Relaxed point defects in Mg2AsSbRb2 (P4mm)

Each is one defect in a periodic cell, named by the atoms that it adds and removes. Nearby atoms may have rearranged, and its site needn't be the most stable one. Unless it was free, the lattice is the bulk crystal's, which may come from another functional.

One Sb vacancy (As18Mg36Rb36Sb17, charge +3), relaxed in r2SCAN:
107
Lattice="0 14.2431 -8.358 14.2431 0 -8.358 -14.2431 0 -8.358" pbc="T T T"
As -0.005 14.238 -23.709
Rb -0.014 9.496 -19.882
Rb -4.748 14.23 -19.882
Rb -0.073 14.171 -19.933
Rb 4.822 14.169 -19.932
Sb -2.369 7.12 -18.419
Sb 2.374 7.151 -18.412
Sb -7.123 11.875 -18.419
Sb -2.382 11.861 -18.424
Sb 7.131 11.862 -18.422
Sb 2.375 11.954 -18.439
Mg -0.017 2.374 -16.773
Mg -2.378 4.753 -16.779
Mg 2.374 4.766 -16.771
Mg -4.735 7.134 -16.774
Mg -0.004 7.125 -16.778
Mg 4.752 7.125 -16.778
Mg -7.109 9.509 -16.774
Mg -2.386 9.484 -16.774
Mg 2.374 9.496 -16.758
Mg 7.134 9.484 -16.773
Mg -0.032 11.823 -16.799
Mg 4.78 11.824 -16.799
Mg -9.49 11.865 -16.778
Mg -4.759 11.857 -16.774
Mg 9.507 11.857 -16.773
Mg -11.869 14.226 -16.773
Mg -7.118 14.24 -16.778
Mg -2.42 14.212 -16.799
Mg 7.168 14.212 -16.798
Mg 11.865 14.239 -16.779
Mg 2.374 13.986 -16.525
As -4.768 4.744 -15.362
As -9.498 9.475 -15.362
As -4.747 9.495 -15.355
As 0.004 9.516 -15.363
As 4.744 9.517 -15.363
As 9.495 9.495 -15.354
As -0.005 4.751 -15.349
As 4.753 4.752 -15.348
As -9.491 14.238 -15.349
Rb 2.373 2.373 -14.033
Rb -2.38 2.374 -13.934
Rb -7.106 7.137 -13.9
Rb -2.391 7.139 -13.931
Rb 2.374 7.128 -13.932
Rb 7.138 7.138 -13.931
Rb 11.855 7.137 -13.9
Rb -11.87 11.863 -13.934
Rb -7.104 11.852 -13.931
Rb -2.39 11.853 -13.9
Rb 7.137 11.855 -13.9
Rb 11.853 11.853 -13.931
Rb -6.989 2.375 -13.801
Rb -11.868 7.254 -13.801
Rb 2.373 11.737 -13.802
Rb -0.073 4.822 -11.573
Rb 4.82 4.821 -11.575
Rb -9.489 4.755 -11.502
Rb -4.748 4.763 -11.523
Rb 9.495 4.763 -11.523
Rb -9.481 9.496 -11.523
Rb -4.748 9.495 -11.526
Rb -0.014 9.495 -11.524
Rb 4.762 9.496 -11.523
Rb 9.495 9.496 -11.527
Rb -4.748 14.229 -11.523
Rb -0.005 14.239 -11.501
Rb 4.753 14.239 -11.502
Sb -7.093 2.375 -10.055
Sb -2.29 2.376 -10.08
Sb 7.038 2.375 -10.079
Sb 11.84 2.375 -10.055
Sb 2.374 7.039 -10.08
Sb -7.125 7.118 -10.061
Sb -2.381 7.132 -10.065
Sb 7.131 7.132 -10.064
Sb 2.375 11.841 -10.054
Sb -2.372 11.872 -10.062
Sb -11.868 2.376 -10.028
Mg -9.477 2.374 -8.413
Mg -4.747 2.374 -8.401
Mg 9.495 2.374 -8.4
Mg -7.117 4.752 -8.42
Mg -2.419 4.781 -8.441
Mg 7.168 4.781 -8.44
Mg -4.759 7.134 -8.416
Mg -0.032 7.168 -8.44
Mg 4.78 7.168 -8.44
Mg -2.386 9.508 -8.415
Mg 2.374 9.496 -8.399
Mg -0.004 11.865 -8.421
Mg -0.258 2.374 -8.167
Mg 5.006 2.374 -8.167
Mg 2.374 5.007 -8.166
As -4.727 0.003 -7.005
As 0.037 0.036 -7.01
As 4.71 0.037 -7.008
As 9.475 0.003 -7.005
As -4.726 4.743 -7.005
As 0.037 4.71 -7.008
As 4.712 4.711 -7.01
As 0.003 9.475 -7.005
Rb -7.115 2.374 -5.574
Rb -2.506 2.373 -5.443
Rb 2.374 2.373 -5.441
Rb -0.005 4.754 -3.144

Sb in place of one Mg atom (As18Mg35Rb36Sb19, charge +3), relaxed in r2SCAN:
108
Lattice="0 14.2431 -8.358 14.2431 0 -8.358 -14.2431 0 -8.358" pbc="T T T"
As 0.138 14.241 -23.768
Rb 2.374 11.811 -22.177
Rb -0.002 9.47 -19.848
Sb 2.373 7.031 -18.4
Sb -2.366 7.116 -18.4
Sb -7.13 11.855 -18.432
Sb -2.385 11.871 -18.41
Sb 2.374 11.851 -18.397
Sb 7.13 11.873 -18.41
Mg -0.09 2.512 -16.756
Mg -2.41 4.779 -16.755
Mg -4.749 7.12 -16.764
Mg -0.013 7.125 -16.756
Mg 4.759 7.126 -16.757
Mg -7.086 9.464 -16.757
Mg -2.377 9.493 -16.766
Mg 7.123 9.494 -16.766
Mg -9.404 11.729 -16.754
Mg -4.741 11.847 -16.765
Mg 9.488 11.847 -16.766
Mg -0.008 11.863 -16.765
Mg 4.755 11.863 -16.764
Mg 2.373 14.241 -16.761
Mg 2.373 9.484 -16.748
Mg 2.374 4.818 -16.609
As 0.001 9.483 -15.352
As 4.745 9.483 -15.351
As -9.632 14.241 -15.408
As -4.748 4.746 -15.342
As -0.012 4.748 -15.302
As 4.759 4.75 -15.301
As -9.485 9.491 -15.303
As -4.748 9.494 -15.343
As 9.495 9.495 -15.342
Rb 2.372 11.871 -13.958
Rb -7.105 2.38 -13.929
Rb -2.415 2.419 -13.878
Rb 7.162 2.42 -13.877
Rb -11.871 7.075 -13.867
Rb -7.104 7.115 -13.896
Rb -2.394 7.129 -13.896
Rb 7.139 7.128 -13.895
Rb 11.849 7.114 -13.896
Rb 2.372 7.169 -13.868
Rb -7.083 11.823 -13.878
Rb 11.83 11.823 -13.879
Rb -2.392 11.864 -13.929
Rb 7.139 11.863 -13.929
Rb 2.374 2.43 -13.82
Rb -9.438 4.775 -11.559
Rb -0.059 9.47 -11.559
Rb 4.806 9.469 -11.559
Rb -4.729 0.001 -11.549
Rb 0.007 0.002 -11.466
Rb 4.741 0.001 -11.465
Rb -4.745 4.762 -11.514
Rb -0.005 4.775 -11.49
Rb 4.752 4.774 -11.49
Rb 9.491 4.761 -11.514
Rb -9.494 9.471 -11.49
Rb -4.751 9.483 -11.515
Rb 9.498 9.482 -11.515
Sb -7.131 2.39 -10.073
Sb -2.386 2.375 -10.052
Sb 7.13 2.373 -10.052
Sb 11.876 2.391 -10.073
Sb -2.367 11.854 -10.075
Sb -11.866 2.386 -10.025
Sb 2.374 2.393 -10.036
Sb -7.13 7.115 -10.042
Sb -2.366 7.127 -10.043
Sb 7.113 7.127 -10.044
Sb 2.373 7.211 -10.043
Sb 2.377 11.86 -10.024
Sb -11.868 0.002 -8.477
Mg -7.024 0 -8.543
Mg 11.767 0 -8.547
Mg -2.381 0.001 -8.424
Mg 7.126 0.001 -8.422
Mg -4.742 2.395 -8.407
Mg -0.01 2.38 -8.406
Mg 4.756 2.38 -8.405
Mg 9.487 2.395 -8.407
Mg -9.404 2.513 -8.395
Mg -7.086 4.779 -8.397
Mg -2.377 4.751 -8.407
Mg 2.373 4.76 -8.388
Mg 7.123 4.751 -8.408
Mg -4.747 7.121 -8.406
Mg -0.013 7.116 -8.399
Mg 4.76 7.115 -8.399
Mg -2.41 9.464 -8.398
Mg -0.09 11.73 -8.399
Mg 2.373 9.425 -8.253
As -4.811 -0.001 -7.007
As -0.013 0 -6.997
As 4.759 -0.001 -6.996
As 9.557 -0.001 -7.008
As -4.748 4.747 -6.984
As 0.001 4.759 -6.993
As 4.745 4.758 -6.992
As -0.012 9.492 -6.945
Rb -2.391 2.379 -5.572
Rb 2.372 2.371 -5.598
Rb -4.767 0.001 -3.191
Rb -0.05 0.001 -3.247
Rb 4.798 0.001 -3.248
Rb -0.057 4.774 -3.201

One As vacancy (As17Mg36Rb36Sb18, charge +3), relaxed in r2SCAN:
107
Lattice="0 14.2431 -8.358 14.2431 0 -8.358 -14.2431 0 -8.358" pbc="T T T"
Rb 0.001 9.49 -19.862
Sb -2.381 7.115 -18.415
Sb 2.382 7.115 -18.416
Sb -7.128 11.862 -18.415
Sb -2.381 11.863 -18.421
Sb 2.382 11.862 -18.421
Sb 7.129 11.862 -18.415
Mg 0 2.828 -17.018
Mg -4.765 7.14 -16.768
Mg 4.764 7.14 -16.767
Mg 0 7.157 -16.797
Mg -7.102 9.478 -16.768
Mg -2.378 9.498 -16.766
Mg 2.378 9.497 -16.766
Mg 7.102 9.479 -16.767
Mg -4.746 11.865 -16.766
Mg 0 11.861 -16.771
Mg 4.747 11.865 -16.765
Mg -2.441 4.826 -16.734
Mg 2.442 4.826 -16.733
Mg -9.417 11.801 -16.734
Mg 9.418 11.801 -16.733
As -4.745 9.497 -15.358
As 0 9.488 -15.362
As 4.744 9.498 -15.356
As -4.766 4.765 -15.332
As 0 4.768 -15.325
As 4.766 4.765 -15.331
As -9.477 9.476 -15.332
As 9.477 9.476 -15.33
As -9.474 14.242 -15.325
Rb -7.153 2.409 -13.904
Rb 7.154 2.408 -13.904
Rb -2.508 2.507 -13.898
Rb 2.507 2.506 -13.898
Rb -11.833 7.089 -13.904
Rb -7.122 7.121 -13.907
Rb 7.122 7.121 -13.905
Rb 11.835 7.089 -13.904
Rb -2.41 7.152 -13.904
Rb 2.409 7.153 -13.904
Rb -11.736 11.736 -13.898
Rb 11.738 11.737 -13.899
Rb -7.09 11.832 -13.904
Rb 7.09 11.834 -13.904
Rb -2.372 11.87 -13.925
Rb 2.373 11.87 -13.925
Rb 0 9.401 -11.654
Rb -4.753 0.002 -11.504
Rb 4.753 0.001 -11.504
Rb -9.473 4.771 -11.536
Rb -4.766 4.766 -11.5
Rb 0 4.754 -11.505
Rb 4.767 4.767 -11.501
Rb 9.473 4.771 -11.538
Rb -9.477 9.477 -11.499
Rb -4.77 9.473 -11.536
Rb 4.771 9.473 -11.537
Rb 9.477 9.477 -11.501
Rb 0 0.002 -11.351
Sb -7.128 2.382 -10.057
Sb -2.381 2.381 -10.063
Sb 2.381 2.381 -10.064
Sb 7.129 2.383 -10.057
Sb -2.381 7.129 -10.056
Sb 2.382 7.128 -10.057
Sb 7.121 7.122 -10.052
Sb -11.869 2.374 -10.016
Sb 11.87 2.374 -10.017
Sb -7.122 7.122 -10.049
Sb -2.374 11.87 -10.018
Sb 2.374 11.869 -10.017
Mg -11.414 -0.001 -8.661
Mg 11.414 0.001 -8.662
Mg 0 11.413 -8.662
Mg -7.085 0 -8.439
Mg -2.381 0.001 -8.412
Mg 2.381 0.001 -8.412
Mg 7.085 0.001 -8.439
Mg -9.417 2.44 -8.375
Mg -4.746 2.377 -8.408
Mg 0 2.38 -8.412
Mg 4.746 2.377 -8.408
Mg 9.417 2.44 -8.376
Mg -2.378 4.746 -8.408
Mg 2.378 4.746 -8.408
Mg -7.102 4.764 -8.409
Mg 7.102 4.765 -8.41
Mg -4.764 7.101 -8.409
Mg 0 7.085 -8.438
Mg 4.765 7.101 -8.41
Mg -2.442 9.417 -8.375
Mg 2.441 9.417 -8.376
As -4.754 -0.001 -7.004
As 0 -0.001 -7.012
As 4.754 -0.001 -7.003
As 9.474 -0.001 -6.967
As -4.744 4.742 -6.998
As 4.744 4.743 -6.999
As 0 4.753 -7.003
As 0 9.473 -6.967
Rb -2.372 2.372 -5.567
Rb 2.373 2.372 -5.567
Rb -4.843 0 -3.297
Rb 4.843 0 -3.296
Rb 0 4.843 -3.296
Rb 0.001 0 -3.216

One Sb vacancy (As18Mg36Rb36Sb17, charge +2, atomic moments summing to 0.2 μB), relaxed in r2SCAN:
107
Lattice="0 14.2431 -8.358 14.2431 0 -8.358 -14.2431 0 -8.358" pbc="T T T"
As -0.004 14.239 -23.703
Rb -0.006 9.501 -19.877
Rb -4.743 14.238 -19.877
Rb -0.036 14.209 -19.91
Rb 4.786 14.206 -19.91
Sb -2.369 7.12 -18.411
Sb 2.374 7.147 -18.41
Sb -7.123 11.875 -18.41
Sb -2.372 11.872 -18.418
Sb 7.12 11.873 -18.415
Sb 2.374 11.95 -18.429
Mg -0.016 2.374 -16.765
Mg -2.381 4.75 -16.771
Mg 2.374 4.764 -16.763
Mg -4.744 7.126 -16.772
Mg -0.001 7.128 -16.771
Mg 4.749 7.128 -16.77
Mg -7.117 9.499 -16.772
Mg -2.379 9.493 -16.772
Mg 2.374 9.508 -16.762
Mg 7.126 9.492 -16.77
Mg -9.493 11.862 -16.77
Mg -4.751 11.864 -16.771
Mg -0.013 11.853 -16.783
Mg 4.76 11.854 -16.781
Mg 9.499 11.864 -16.77
Mg -11.869 14.227 -16.765
Mg -2.391 14.23 -16.783
Mg 7.137 14.231 -16.781
Mg 11.862 14.241 -16.772
Mg 2.375 14.142 -16.625
As -4.769 4.743 -15.36
As -9.5 9.474 -15.36
As -4.748 9.495 -15.355
As 0.004 9.516 -15.36
As 4.742 9.517 -15.359
As 9.495 9.495 -15.353
As -0.004 4.751 -15.343
As 4.751 4.751 -15.342
As -9.493 14.239 -15.343
Rb 2.372 2.373 -13.993
Rb -7.065 2.373 -13.858
Rb -2.387 2.373 -13.929
Rb -7.115 7.128 -13.905
Rb -2.387 7.134 -13.922
Rb 2.373 7.134 -13.929
Rb 7.133 7.133 -13.921
Rb 11.862 7.129 -13.905
Rb -11.87 7.178 -13.858
Rb 2.374 11.812 -13.858
Rb -11.87 11.857 -13.929
Rb -7.108 11.856 -13.922
Rb -2.381 11.862 -13.905
Rb 7.129 11.863 -13.905
Rb 11.857 11.858 -13.922
Rb -0.037 4.785 -11.551
Rb -9.489 4.755 -11.503
Rb -4.743 4.756 -11.519
Rb 4.783 4.783 -11.55
Rb 9.49 4.755 -11.519
Rb -9.488 9.501 -11.519
Rb -4.748 9.495 -11.522
Rb -0.007 9.491 -11.519
Rb 4.754 9.491 -11.519
Rb 9.495 9.496 -11.521
Rb -4.753 14.237 -11.519
Rb -0.005 14.238 -11.502
Rb 4.753 14.239 -11.504
Sb -7.097 2.375 -10.052
Sb -2.293 2.375 -10.071
Sb 7.042 2.376 -10.07
Sb 11.843 2.375 -10.053
Sb 2.375 7.043 -10.069
Sb -7.125 7.118 -10.052
Sb -2.371 7.12 -10.057
Sb 7.118 7.119 -10.059
Sb 2.375 11.843 -10.053
Sb -2.372 11.872 -10.054
Sb -11.868 2.375 -10.026
Mg -7.115 -0.001 -8.412
Mg -9.479 2.374 -8.405
Mg -4.736 2.373 -8.403
Mg 9.483 2.374 -8.403
Mg -7.115 4.749 -8.411
Mg -2.39 4.761 -8.423
Mg 7.138 4.761 -8.424
Mg -4.751 7.126 -8.412
Mg -0.013 7.137 -8.423
Mg 4.761 7.138 -8.424
Mg -2.379 9.499 -8.412
Mg 2.374 9.484 -8.402
Mg -0.002 11.862 -8.414
Mg -0.102 2.375 -8.267
Mg 4.85 2.373 -8.267
Mg 2.373 4.85 -8.266
As -4.727 0.004 -7.002
As 0.029 0.028 -7.001
As 4.719 0.028 -6.998
As 9.474 0.004 -7.002
As -4.726 4.742 -7.001
As 0.029 4.719 -6.998
As 4.719 4.719 -7.001
As 0.004 9.474 -7.002
Rb -7.109 2.373 -5.57
Rb -2.431 2.374 -5.5
Rb 2.374 2.373 -5.462
Rb -0.005 4.754 -3.146

One As vacancy (As17Mg36Rb36Sb18, charge +2, atomic moments summing to 0.2 μB), relaxed in r2SCAN:
107
Lattice="0 14.2431 -8.358 14.2431 0 -8.358 -14.2431 0 -8.358" pbc="T T T"
Rb 0.001 9.492 -19.87
Sb -2.378 7.116 -18.414
Sb 2.379 7.116 -18.413
Sb -7.127 11.865 -18.414
Sb -2.378 11.865 -18.419
Sb 2.379 11.865 -18.418
Sb 7.127 11.865 -18.413
Mg 0 2.658 -16.916
Mg -4.758 7.133 -16.768
Mg 0 7.144 -16.788
Mg 4.758 7.133 -16.766
Mg -7.109 9.485 -16.768
Mg -2.377 9.497 -16.767
Mg 2.377 9.496 -16.766
Mg 7.11 9.485 -16.766
Mg -4.746 11.866 -16.767
Mg 0 11.864 -16.77
Mg 4.747 11.866 -16.766
Mg -2.414 4.798 -16.75
Mg 2.414 4.799 -16.748
Mg -9.444 11.828 -16.75
Mg 9.445 11.828 -16.748
As -4.746 9.496 -15.354
As -0.001 9.489 -15.358
As 4.746 9.496 -15.353
As -4.753 14.242 -15.358
As -4.756 4.755 -15.343
As 0 4.757 -15.337
As 4.756 4.755 -15.34
As -9.487 9.486 -15.343
As 9.487 9.486 -15.34
As -9.485 14.242 -15.336
Rb -7.14 2.394 -13.907
Rb 7.142 2.393 -13.907
Rb -2.464 2.463 -13.905
Rb 2.462 2.461 -13.904
Rb -11.848 7.102 -13.907
Rb -7.122 7.121 -13.91
Rb -2.395 7.14 -13.907
Rb 2.394 7.141 -13.907
Rb 7.122 7.121 -13.909
Rb 11.85 7.101 -13.907
Rb -11.78 11.779 -13.906
Rb -7.102 11.847 -13.907
Rb 7.102 11.849 -13.907
Rb 11.782 11.782 -13.905
Rb -2.372 11.871 -13.92
Rb 2.372 11.871 -13.92
Rb -0.001 9.443 -11.599
Rb -4.751 0.002 -11.512
Rb 4.751 0 -11.512
Rb -9.481 4.762 -11.528
Rb -4.76 4.76 -11.507
Rb -0.001 4.752 -11.513
Rb 4.759 4.759 -11.51
Rb 9.482 4.762 -11.531
Rb -9.484 9.484 -11.507
Rb -4.762 9.482 -11.528
Rb 4.763 9.481 -11.531
Rb 9.485 9.485 -11.51
Rb 0 0.001 -11.415
Sb -7.127 2.38 -10.055
Sb -2.379 2.379 -10.06
Sb 2.379 2.379 -10.061
Sb 7.128 2.379 -10.056
Sb -7.121 7.122 -10.051
Sb -2.379 7.127 -10.055
Sb 2.378 7.128 -10.056
Sb 7.121 7.122 -10.053
Sb -11.871 2.372 -10.032
Sb 11.873 2.371 -10.032
Sb -2.372 11.872 -10.032
Sb 2.371 11.873 -10.032
Mg -11.584 0 -8.558
Mg 11.585 0 -8.558
Mg 0 11.583 -8.559
Mg -7.098 0 -8.431
Mg -2.379 0 -8.412
Mg 2.379 0.001 -8.411
Mg 7.099 0 -8.43
Mg -9.444 2.413 -8.39
Mg -4.747 2.376 -8.408
Mg 0 2.378 -8.411
Mg 4.747 2.376 -8.409
Mg 9.445 2.413 -8.392
Mg -2.376 4.747 -8.408
Mg 2.377 4.746 -8.408
Mg -7.109 4.758 -8.408
Mg 7.109 4.758 -8.41
Mg -4.758 7.109 -8.408
Mg 0 7.098 -8.43
Mg 4.758 7.109 -8.41
Mg -2.414 9.444 -8.39
Mg 2.414 9.444 -8.392
As 0 -0.001 -7.004
As 4.753 -0.001 -6.999
As 9.485 -0.001 -6.978
As -4.746 4.745 -6.995
As 4.746 4.745 -6.996
As 0 4.752 -6.999
As 0 9.484 -6.978
Rb -2.372 2.372 -5.562
Rb 2.372 2.372 -5.562
Rb -4.801 -0.001 -3.241
Rb 0.001 0 -3.2
Rb 4.801 0.002 -3.241
Rb 0.001 4.801 -3.24

Sb in place of one Mg atom (As18Mg35Rb36Sb19, charge +2, atomic moments summing to 0.5 μB), relaxed in r2SCAN:
108
Lattice="0 14.2431 -8.358 14.2431 0 -8.358 -14.2431 0 -8.358" pbc="T T T"
As -0.045 14.242 -23.709
Rb -2.415 11.84 -22.239
Rb 2.374 11.842 -22.209
Rb -0.002 9.48 -19.856
Sb -2.366 7.118 -18.4
Sb 2.376 7.062 -18.402
Sb -7.114 11.861 -18.427
Sb -2.376 11.868 -18.407
Sb 2.375 11.856 -18.402
Sb 7.124 11.871 -18.407
Mg -2.404 4.768 -16.757
Mg -4.747 7.121 -16.761
Mg -0.007 7.125 -16.757
Mg 4.757 7.125 -16.756
Mg -7.091 9.476 -16.757
Mg -2.373 9.493 -16.761
Mg 2.375 9.486 -16.754
Mg 7.121 9.493 -16.763
Mg -4.733 11.854 -16.761
Mg -0.002 11.864 -16.762
Mg 4.751 11.864 -16.761
Mg 9.481 11.854 -16.762
Mg -0.091 2.468 -16.749
Mg 2.374 4.799 -16.652
Mg -9.404 11.774 -16.748
As -4.751 4.748 -15.34
As -0.009 4.745 -15.317
As 4.756 4.745 -15.316
As -9.487 9.495 -15.316
As -4.745 9.493 -15.34
As 0.003 9.486 -15.346
As 4.746 9.486 -15.346
As 9.492 9.494 -15.34
Rb -7.114 2.377 -13.92
Rb -2.415 2.402 -13.881
Rb 2.373 2.401 -13.851
Rb 7.162 2.402 -13.881
Rb -11.87 7.089 -13.878
Rb -7.11 7.119 -13.899
Rb -2.387 7.125 -13.899
Rb 7.133 7.124 -13.899
Rb 11.856 7.117 -13.899
Rb 2.373 7.154 -13.879
Rb -7.082 11.84 -13.881
Rb -2.381 11.866 -13.919
Rb 2.374 11.872 -13.943
Rb 7.129 11.866 -13.919
Rb -4.73 0 -11.537
Rb -0.003 0.001 -11.484
Rb 4.752 0.001 -11.482
Rb -9.452 4.762 -11.538
Rb -4.743 4.759 -11.515
Rb -0.003 4.765 -11.499
Rb 4.751 4.764 -11.499
Rb 9.491 4.757 -11.515
Rb -9.493 9.48 -11.499
Rb -4.752 9.487 -11.515
Rb -0.044 9.483 -11.539
Rb 4.792 9.483 -11.538
Rb 9.5 9.485 -11.515
Sb -7.113 2.383 -10.068
Sb 11.862 2.385 -10.069
Sb -2.381 11.859 -10.069
Sb -11.868 2.387 -10.028
Sb -2.376 2.377 -10.049
Sb 2.375 2.389 -10.043
Sb 7.124 2.374 -10.049
Sb -7.128 7.115 -10.043
Sb -2.366 7.127 -10.044
Sb 7.115 7.128 -10.043
Sb 2.375 7.184 -10.044
Sb 2.376 11.859 -10.027
Mg -7.025 0 -8.483
Mg 11.774 0 -8.485
Sb -11.87 0.001 -8.394
Mg -2.369 0.001 -8.414
Mg 2.374 -0.001 -8.405
Mg 7.116 0.001 -8.412
Mg -4.733 2.389 -8.403
Mg -0.003 2.379 -8.404
Mg 4.751 2.379 -8.403
Mg 9.481 2.389 -8.403
Mg -9.404 2.467 -8.39
Mg -7.091 4.767 -8.399
Mg -2.373 4.751 -8.404
Mg 2.374 4.759 -8.395
Mg 7.121 4.75 -8.405
Mg -4.747 7.121 -8.403
Mg -0.007 7.117 -8.399
Mg 4.756 7.117 -8.399
Mg -2.405 9.475 -8.399
Mg -0.091 11.775 -8.391
Mg 2.374 9.445 -8.294
As -9.451 -0.001 -6.994
As -4.76 -0.001 -6.997
As -0.002 -0.001 -6.991
As 4.749 -0.001 -6.99
As 9.508 -0.001 -6.997
As -4.745 4.748 -6.983
As 0.003 4.756 -6.988
As 4.745 4.756 -6.988
As -0.009 9.496 -6.959
Rb -2.381 2.376 -5.561
Rb 2.373 2.37 -5.584
Rb -4.766 0.001 -3.179
Rb -0.039 0.001 -3.211
Rb 4.788 0.001 -3.211
Rb -0.044 4.761 -3.181

One Rb vacancy (As18Mg36Rb35Sb18, charge -1), relaxed in r2SCAN:
107
Lattice="0 14.2431 -8.358 14.2431 0 -8.358 -14.2431 0 -8.358" pbc="T T T"
As -0.039 14.204 -23.712
Rb -2.367 11.876 -22.265
Rb 2.374 11.903 -22.271
Rb 0.008 9.507 -19.872
Sb -2.383 7.133 -18.428
Sb 2.374 7.11 -18.385
Sb -7.11 11.861 -18.428
Sb -2.358 11.886 -18.425
Sb 2.375 11.892 -18.407
Sb 7.106 11.886 -18.426
Mg -2.37 4.756 -16.764
Mg -4.754 7.118 -16.777
Mg -0.008 7.118 -16.764
Mg 4.756 7.118 -16.765
Mg -7.124 9.49 -16.777
Mg -2.371 9.503 -16.777
Mg 2.374 9.499 -16.771
Mg 7.118 9.502 -16.777
Mg -9.487 11.872 -16.764
Mg -4.74 11.872 -16.777
Mg 0.003 11.882 -16.767
Mg 4.745 11.882 -16.766
Mg 9.489 11.872 -16.777
Mg -7.125 14.236 -16.764
Mg 11.872 14.235 -16.765
Mg 0.049 2.373 -16.668
Mg 2.374 4.699 -16.667
As -4.756 4.748 -15.353
As -0.039 4.785 -15.353
As 4.787 4.786 -15.353
As -9.494 9.486 -15.353
As -4.748 9.495 -15.362
As -0.001 9.503 -15.353
As 4.749 9.503 -15.353
As 9.495 9.494 -15.362
As -9.457 14.204 -15.353
As -4.739 14.241 -15.354
As 9.487 14.24 -15.353
As -0.009 14.233 -15.312
As 4.756 14.232 -15.31
Rb -7.113 2.374 -13.898
Rb -2.34 2.374 -13.913
Rb 7.087 2.373 -13.912
Rb -11.869 7.13 -13.898
Rb -7.122 7.121 -13.907
Rb -2.367 7.114 -13.907
Rb 2.374 7.087 -13.912
Rb 7.115 7.115 -13.906
Rb 11.868 7.122 -13.908
Rb -7.129 11.876 -13.907
Rb -2.374 11.869 -13.908
Rb 2.373 11.861 -13.899
Rb 7.122 11.868 -13.908
Rb 0.105 0.106 -11.608
Rb 4.643 0.105 -11.609
Rb 0.104 4.644 -11.609
Rb 4.642 4.644 -11.608
Rb -4.737 0.009 -11.514
Rb -9.504 4.74 -11.469
Rb -4.738 4.742 -11.514
Rb 9.485 4.742 -11.513
Rb -9.502 9.506 -11.514
Rb -4.749 9.495 -11.526
Rb 0.007 9.486 -11.514
Rb 4.741 9.486 -11.513
Rb 9.495 9.496 -11.526
Sb -7.112 7.132 -10.071
Sb -2.358 7.107 -10.068
Sb 7.105 7.107 -10.067
Sb -2.384 11.86 -10.071
Sb -11.868 2.376 -10.025
Sb -7.134 2.375 -10.028
Sb -2.352 2.376 -10.049
Sb 2.374 2.375 -9.958
Sb 7.1 2.374 -10.047
Sb 11.88 2.375 -10.028
Sb 2.373 7.1 -10.047
Sb 2.375 11.881 -10.027
Mg -2.361 0.003 -8.408
Mg 2.374 0.007 -8.371
Mg 7.108 0.002 -8.408
Mg -4.745 2.374 -8.413
Mg 0.006 2.374 -8.371
Mg 4.741 2.373 -8.37
Mg 9.493 2.373 -8.412
Mg -2.361 4.747 -8.408
Mg 2.374 4.741 -8.37
Mg 7.108 4.746 -8.408
Mg -7.124 4.756 -8.406
Mg -4.741 7.118 -8.419
Mg 0.002 7.108 -8.408
Mg 4.745 7.108 -8.408
Mg -2.371 9.489 -8.419
Mg 2.374 9.493 -8.413
Mg -0.008 11.872 -8.407
Mg -11.869 0.05 -8.31
Mg -9.544 2.374 -8.309
As -4.739 4.748 -6.995
As -0.01 4.756 -6.952
As 4.757 4.756 -6.953
As -0.002 9.486 -6.996
Rb -2.382 2.373 -5.541
Rb 2.373 2.374 -5.542
Rb -4.759 0.009 -3.156
Rb 0.01 0.011 -3.111
Rb 4.74 0.009 -3.11
Rb 0.009 4.74 -3.11
